Relaxed structures: P-6c2 BaTiSi3O9(0001) on F-43m ZnSe(111)A

4 cells of BaTiSi3O9(0001) on 12 of ZnSe(111)A, with [2-1-10] along [1-21]; the film is strained by +4.3% and +4.3% in the plane and −3.2% along its normal. The learned potential PET-MAD placed the film on the substrate, for up to three pairs of terminations. DFT then relaxed up to 6 Å on each side of the interface, with the rest of the substrate held and the rest of the film rigid, and the same atoms of each slab alone.

The strained slab of P-6c2 BaTiSi3O9(0001) alone (16 Ba, 144 O, 48 Si and 16 Ti atoms), relaxed in r2SCAN+rVV10:
224
Lattice="0 13.8267 0 -11.9743 -6.9133 0 0 0 33.6" pbc="T T F"
O -11.916 -4.282 7.08
O -11.913 2.632 7.079
O -7.128 -0.432 7.157
O -7.134 6.484 7.159
O -4.508 0.469 7.445
O -4.512 7.38 7.444
Ba -9.216 -0.533 8.242
Ba -9.22 6.378 8.246
Ti -5.773 -0.388 8.267
Ti -5.777 6.525 8.267
Ba -3.947 2.508 8.535
Ba -3.949 9.419 8.534
Ti -11.906 -4.245 8.714
Ti -11.905 2.668 8.713
O -4.502 -1.667 9.286
O -0.133 4.442 9.348
O -4.502 5.247 9.286
O -0.132 11.355 9.348
O -10.266 -5.002 9.351
O -1.431 1.698 9.402
O -10.265 1.911 9.351
O -1.431 8.611 9.401
O -7.356 -1.684 9.474
O -6.1 1.111 9.45
O -7.355 5.228 9.474
O -6.099 8.023 9.451
Si -3.75 -1.306 10.656
O -3.156 0.255 10.718
Si -3.751 5.608 10.656
O -3.156 7.169 10.717
Si -9.615 -4.696 10.814
Si -7.53 -2.485 10.828
Si -1.626 0.879 10.796
Si -9.615 2.217 10.814
Si -7.53 4.428 10.828
O -2.403 4.626 10.78
Si -0.78 4.917 10.755
Si -1.626 7.793 10.795
O -2.403 11.539 10.78
Si -0.779 11.83 10.755
O -9.066 -3.16 10.899
O -8.33 1.191 10.929
Si -6.713 1.518 10.873
O -9.065 3.754 10.899
O -0.574 6.543 10.897
O -8.33 8.104 10.929
Si -6.714 8.431 10.874
O -0.574 13.457 10.896
O -6.511 3.143 11.017
O -6.512 10.056 11.017
O -10.633 -5.108 11.99
O -11.958 -2.65 11.995
O -4.644 -1.633 11.965
O -10.632 1.806 11.99
O -1.517 1.877 12.05
O -11.957 4.264 11.995
O -4.644 5.281 11.964
O -1.517 8.791 12.049
O -7.484 -1.504 12.111
O -5.89 0.871 12.082
O -7.484 5.41 12.11
O -5.89 7.785 12.083
Ba -9.98 -0.783 13.117
Ti -5.993 -0.785 13.111
Ba -3.993 2.674 13.117
Ti -0.006 2.671 13.111
Ba -9.98 6.131 13.117
Ti -5.993 6.128 13.111
Ba -3.993 9.587 13.117
Ti -0.006 9.585 13.111
O -11.958 -5.899 14.171
O -10.553 -3.394 14.171
O -5.971 -2.442 14.171
O -7.439 0.024 14.171
O -4.566 0.063 14.171
O -11.958 1.015 14.171
O -10.553 3.519 14.171
O -1.452 3.481 14.171
O -5.971 4.471 14.171
O -7.439 6.938 14.171
O -4.566 6.976 14.171
O -1.452 10.394 14.171
Si -9.686 -3.761 15.481
Si -6.723 -3.01 15.481
O -8.358 -2.753 15.481
Si -3.699 -0.305 15.481
Si -0.736 0.447 15.481
O -2.371 0.703 15.481
Si -7.553 0.961 15.48
O -9.089 1.608 15.481
O -6.515 2.25 15.482
Si -9.686 3.152 15.481
Si -6.723 3.903 15.481
O -8.358 4.16 15.481
Si -1.566 4.418 15.48
O -3.102 5.064 15.481
O -0.528 5.707 15.482
Si -3.699 6.609 15.481
Si -0.736 7.36 15.481
O -2.371 7.617 15.481
Si -7.553 7.874 15.48
O -9.089 8.521 15.481
O -6.515 9.163 15.482
Si -1.566 11.331 15.48
O -3.102 11.978 15.481
O -0.528 12.62 15.482
O -11.957 -5.899 16.791
O -10.553 -3.392 16.791
O -5.97 -2.443 16.791
O -7.441 0.025 16.79
O -4.566 0.065 16.791
O -11.957 1.014 16.791
O -10.553 3.522 16.791
O -1.453 3.481 16.79
O -5.97 4.47 16.791
O -7.441 6.938 16.79
O -4.566 6.978 16.791
O -1.453 10.395 16.79
Ba -9.981 -0.78 17.847
Ba -3.994 2.676 17.847
Ba -9.981 6.133 17.847
Ba -3.994 9.589 17.847
Ti -5.992 -0.784 17.851
Ti -0.005 2.673 17.851
Ti -5.992 6.13 17.851
Ti -0.005 9.586 17.851
O -10.551 -5.084 18.908
O -11.963 -2.579 18.905
O -7.442 -1.602 18.904
O -4.564 -1.628 18.908
O -5.976 0.878 18.905
O -10.551 1.829 18.908
O -1.455 1.855 18.904
O -11.963 4.334 18.905
O -7.442 5.312 18.904
O -4.564 5.286 18.908
O -5.976 7.791 18.905
O -1.455 8.768 18.904
Si -9.683 -4.724 20.219
O -9.09 -3.18 20.219
Si -7.559 -2.531 20.218
Si -3.696 -1.267 20.219
O -3.103 0.276 20.219
Si -1.572 0.926 20.218
O -8.354 1.188 20.214
Si -6.722 1.447 20.218
Si -9.683 2.19 20.219
O -6.519 3.097 20.219
O -9.09 3.733 20.219
Si -7.559 4.383 20.218
O -2.367 4.645 20.214
Si -0.735 4.903 20.218
Si -3.696 5.646 20.219
O -0.532 6.554 20.219
O -3.103 7.189 20.219
Si -1.572 7.839 20.218
O -8.354 8.102 20.214
Si -6.722 8.36 20.218
O -6.519 10.011 20.219
O -2.367 11.558 20.214
Si -0.735 11.816 20.218
O -0.532 13.467 20.219
O -10.543 -5.133 21.495
O -7.419 -1.56 21.499
O -10.543 1.78 21.495
O -0.004 4.326 21.499
O -7.419 5.354 21.499
O -0.004 11.239 21.499
O -4.574 -1.591 21.573
O -6.015 0.883 21.588
O -1.448 1.804 21.566
O -4.574 5.322 21.573
O -6.015 7.797 21.588
O -1.448 8.717 21.566
Ti -11.874 -4.23 22.532
Ba -10.038 -0.733 22.548
Ti -11.874 2.684 22.532
Ba -10.038 6.18 22.548
Ti -6.032 -0.847 22.578
Ti -6.032 6.067 22.578
Ba -3.684 2.404 22.815
Ba -3.684 9.317 22.815
O -10.455 -3.213 23.408
O -10.455 3.701 23.408
O -1.33 3.444 23.708
O -1.33 10.357 23.708
O -11.676 -5.59 23.764
O -6.463 -2.038 23.849
O -7.736 0.399 23.78
O -11.676 1.323 23.764
O -6.463 4.875 23.849
O -7.736 7.313 23.78
O -4.396 -0.261 23.921
O -4.396 6.653 23.921
O -0.27 5.902 24.209
O -0.27 12.816 24.209
Si -3.076 -0.539 24.699
O -2.137 0.745 24.672
Si -7.988 1.624 24.694
Si -3.076 6.375 24.699
O -2.137 7.658 24.672
Si -7.988 8.537 24.694
Si -0.833 4.501 24.803
Si -0.833 11.414 24.803
Si -10.105 -3.354 24.977
Si -0.426 0.503 24.961
Si -10.105 3.559 24.977
Si -0.426 7.417 24.961
O -6.899 2.712 25.057
O -6.899 9.625 25.057
O -9.447 -4.878 25.214
O -8.834 -2.358 25.222
O -9.447 2.035 25.214
O -8.834 4.555 25.222
Si -7.145 -2.494 25.306
Si -7.145 4.419 25.306
O -2.417 5.05 25.311
O -2.417 11.964 25.311
O -11.558 -3.024 25.702
O -11.558 3.89 25.702
O -0.071 0.6 26.44
O -0.071 7.513 26.44
O -6.45 -1.87 26.518
O -6.45 5.043 26.518
